Relaxed point defects in BGa2As3 (P42/mnm)

Each is one defect in a periodic cell, named by the atoms that it adds and removes. Nearby atoms may have rearranged, and its site needn't be the most stable one. Unless it was free, the lattice is the bulk crystal's, which may come from another functional.

One interstitial H atom (As48B16Ga32H, charge +1), loosely relaxed in r2SCAN:
97
Lattice="-13.0862 0 0 0 -13.0862 0 -6.5431 -6.5431 11.422" pbc="T T T"
As -12.082 -7.614 0.016
B -1.116 -7.621 0.011
B -11.972 -5.497 0.008
As -0.999 -5.508 0.004
B -7.664 -1.065 0.016
As -5.55 -1.073 -0.001
B -1.155 -1.092 0
H -9.887 -11.709 1.625
As -11.308 -11.197 1.681
As -4.564 -11.183 1.685
As -1.999 -8.487 1.691
As -8.503 -8.415 1.703
As -11.09 -4.633 1.689
As -4.542 -4.643 1.684
As -2.004 -1.954 1.693
As -8.551 -1.931 1.687
Ga -2.095 -10.956 1.875
Ga -8.084 -10.771 1.943
Ga -10.957 -8.707 1.87
Ga -4.47 -8.694 1.867
Ga -8.623 -4.41 1.872
Ga -2.074 -4.426 1.879
Ga -11.025 -2.157 1.862
Ga -4.467 -2.175 1.863
Ga -7.731 -14.258 3.837
Ga -14.303 -14.235 3.845
Ga -14.289 -7.685 3.843
Ga -11.898 -5.433 3.838
Ga -5.347 -5.421 3.838
Ga -11.948 -12.013 3.915
Ga -5.319 -12 3.862
Ga -7.726 -7.632 3.893
As -11.83 -14.465 4.023
As -5.266 -14.462 4.018
As -14.399 -11.759 4.035
As -11.808 -7.916 4.006
As -5.267 -7.895 4.023
As -14.366 -5.214 4.037
As -7.817 -5.175 4.035
As -7.806 -11.77 4.087
As -15.368 -15.316 5.722
B -10.94 -15.315 5.711
As -8.828 -15.304 5.723
B -4.393 -15.316 5.716
B -15.254 -10.882 5.724
As -10.819 -10.874 5.72
B -8.708 -10.866 5.734
As -4.275 -10.875 5.724
As -15.365 -8.768 5.719
B -10.942 -8.762 5.708
As -8.83 -8.758 5.722
B -4.392 -8.762 5.709
B -15.249 -4.343 5.718
As -10.819 -4.342 5.712
B -8.707 -4.332 5.72
As -4.273 -4.34 5.714
As -11.82 -14.444 7.391
As -5.278 -14.44 7.391
As -14.367 -11.74 7.409
As -7.826 -11.741 7.416
As -11.826 -7.896 7.389
As -5.275 -7.901 7.394
As -14.377 -5.2 7.412
As -7.823 -5.203 7.399
Ga -14.288 -14.214 7.585
Ga -7.744 -14.214 7.591
Ga -11.902 -11.974 7.587
Ga -5.357 -11.968 7.59
Ga -14.293 -7.671 7.588
Ga -7.742 -7.674 7.593
Ga -11.908 -5.426 7.578
Ga -5.358 -5.432 7.575
Ga -8.647 -17.482 9.531
Ga -17.576 -15.23 9.545
Ga -11.017 -15.233 9.542
Ga -17.572 -8.698 9.548
Ga -11.03 -8.698 9.539
Ga -15.2 -17.467 9.552
Ga -8.642 -10.956 9.565
Ga -15.179 -10.93 9.552
As -17.674 -17.704 9.733
As -11.101 -17.704 9.717
As -15.106 -15 9.736
As -8.547 -15.014 9.742
As -17.646 -11.169 9.741
As -11.108 -11.165 9.733
As -15.105 -8.45 9.744
As -8.565 -8.484 9.731
B -18.609 -18.599 11.372
As -14.065 -18.573 11.391
B -11.952 -18.592 11.397
As -7.62 -18.609 11.401
B -14.197 -14.134 11.4
As -12.089 -14.141 11.413
As -14.085 -12.026 11.414
B -11.974 -12.031 11.42
As -18.672 -7.618 11.412

One interstitial H atom (As48B16Ga32H, charge -1), relaxed in r2SCAN:
97
Lattice="-13.0862 0 0 0 -13.0862 0 -6.5431 -6.5431 11.422" pbc="T T T"
B -11.992 -12.043 0.001
As -7.551 -12.006 0.001
B -5.437 -11.984 0.002
As -12.133 -7.616 0.004
B -7.675 -7.595 0.001
As -5.561 -7.559 0.001
B -1.151 -7.496 -0.001
H -9.959 -6.302 0
B -11.067 -5.831 0.005
As -7.597 -5.476 0.002
B -5.5 -5.443 0.002
As -12.113 -1.062 0.001
B -1.146 -1.074 0.001
B -7.645 -1.029 0.001
As -5.538 -1.008 0.002
As -11.099 -11.198 1.693
As -4.55 -11.131 1.689
As -8.558 -8.469 1.689
As -1.99 -8.44 1.68
As -11.026 -4.634 1.716
As -4.662 -4.576 1.706
As -2.008 -1.958 1.687
As -8.515 -1.904 1.687
Ga -2.207 -4.459 1.821
Ga -10.986 -2.157 1.846
Ga -8.632 -10.938 1.882
Ga -2.076 -10.916 1.859
Ga -11.042 -8.729 1.853
Ga -4.453 -8.652 1.864
Ga -8.602 -4.375 1.934
Ga -4.471 -2.112 1.876
Ga -14.292 -14.222 3.821
Ga -11.915 -11.975 3.845
Ga -5.369 -11.942 3.836
Ga -14.299 -7.653 3.847
Ga -7.75 -7.668 3.839
Ga -11.922 -5.42 3.825
Ga -7.747 -14.203 3.852
Ga -5.378 -5.406 3.868
As -11.816 -14.449 4.006
As -5.277 -14.415 4.03
As -14.387 -11.743 4.009
As -7.836 -11.733 4.037
As -11.825 -7.894 4.012
As -5.276 -7.879 4.021
As -14.405 -5.183 3.998
As -7.82 -5.197 4.068
As -15.366 -15.295 5.709
B -10.947 -15.298 5.709
As -8.833 -15.307 5.717
B -4.396 -15.285 5.719
B -15.275 -10.881 5.692
As -10.824 -10.858 5.701
B -8.712 -10.867 5.721
As -4.305 -10.867 5.717
As -15.378 -8.764 5.709
As -8.823 -8.751 5.72
B -4.405 -8.754 5.714
B -10.939 -8.741 5.706
B -15.257 -4.325 5.704
As -10.844 -4.326 5.708
B -8.727 -4.339 5.731
As -4.283 -4.317 5.723
As -11.821 -14.419 7.392
As -5.286 -14.438 7.407
As -14.366 -11.737 7.357
As -7.865 -11.723 7.433
As -11.825 -7.87 7.387
As -5.277 -7.905 7.412
As -14.384 -5.184 7.397
As -7.846 -5.193 7.425
Ga -14.296 -14.206 7.588
Ga -7.761 -14.191 7.578
Ga -5.381 -11.963 7.602
Ga -11.925 -11.946 7.552
Ga -14.296 -7.654 7.575
Ga -7.752 -7.674 7.606
Ga -11.917 -5.397 7.583
Ga -5.373 -5.43 7.583
Ga -15.151 -10.911 9.49
Ga -11.027 -8.646 9.546
Ga -15.192 -17.471 9.551
Ga -8.641 -17.451 9.57
Ga -17.597 -15.259 9.569
Ga -11.015 -15.187 9.553
Ga -8.764 -10.993 9.603
Ga -17.544 -8.701 9.576
As -17.659 -17.725 9.734
As -11.114 -17.664 9.731
As -15.115 -14.999 9.737
As -8.55 -14.972 9.745
As -17.574 -11.173 9.71
As -11.22 -11.109 9.715
As -8.566 -8.49 9.738
As -15.073 -8.438 9.739
As -7.562 -18.583 11.42
As -7.596 -11.951 11.418
